Relaxed crystal structures

Tm4PdTl (F-43m), relaxed in r2SCAN:
{"group": "F-43m", "cell": {"a": 13.505}, "sites": [["Tm", "16e", 0.1038, 0.1038, 0.1038], ["Tm", "24f", 0.3119, 0, 0], ["Tm", "24g", 0.5622, 0.25, 0.25], ["Pd", "16e", 0.8949, 0.8949, 0.8949], ["Tl", "16e", 0.3372, 0.3372, 0.3372]]}

Tm4NiAl (F-43m), relaxed in r2SCAN:
{"group": "F-43m", "cell": {"a": 13.11}, "sites": [["Tm", "16e", 0.1006, 0.1006, 0.1006], ["Tm", "24f", 0.3131, 0, 0], ["Tm", "24g", 0.5596, 0.25, 0.25], ["Ni", "16e", 0.8928, 0.8928, 0.8928], ["Al", "16e", 0.3277, 0.3277, 0.3277]]}

Tm4NiHg (F-43m), relaxed in r2SCAN:
{"group": "F-43m", "cell": {"a": 13.155}, "sites": [["Tm", "16e", 0.1009, 0.1009, 0.1009], ["Tm", "24f", 0.3124, 0, 0], ["Tm", "24g", 0.5611, 0.25, 0.25], ["Ni", "16e", 0.8931, 0.8931, 0.8931], ["Hg", "16e", 0.3352, 0.3352, 0.3352]]}

Sc4CoAl (F-43m), relaxed in r2SCAN:
{"group": "F-43m", "cell": {"a": 12.418}, "sites": [["Sc", "16e", 0.1001, 0.1001, 0.1001], ["Sc", "24f", 0.3101, 0, 0], ["Sc", "24g", 0.558, 0.25, 0.25], ["Co", "16e", 0.8908, 0.8908, 0.8908], ["Al", "16e", 0.3297, 0.3297, 0.3297]]}

Tm4NiIn (F-43m), relaxed in r2SCAN:
{"group": "F-43m", "cell": {"a": 13.293}, "sites": [["Tm", "16e", 0.0979, 0.0979, 0.0979], ["Tm", "24f", 0.3114, 0, 0], ["Tm", "24g", 0.5623, 0.25, 0.25], ["Ni", "16e", 0.8925, 0.8925, 0.8925], ["In", "16e", 0.333, 0.333, 0.333]]}

Tm4NiTl (F-43m), relaxed in r2SCAN:
{"group": "F-43m", "cell": {"a": 13.32}, "sites": [["Tm", "16e", 0.0983, 0.0983, 0.0983], ["Tm", "24f", 0.3103, 0, 0], ["Tm", "24g", 0.563, 0.25, 0.25], ["Ni", "16e", 0.8927, 0.8927, 0.8927], ["Tl", "16e", 0.3362, 0.3362, 0.3362]]}

Sc4CoAl (F-43m), relaxed in revTPSS:
{"group": "F-43m", "cell": {"a": 12.342}, "sites": [["Sc", "16e", 0.1, 0.1, 0.1], ["Sc", "24f", 0.3104, 0, 0], ["Sc", "24g", 0.5584, 0.25, 0.25], ["Co", "16e", 0.8915, 0.8915, 0.8915], ["Al", "16e", 0.33, 0.33, 0.33]]}
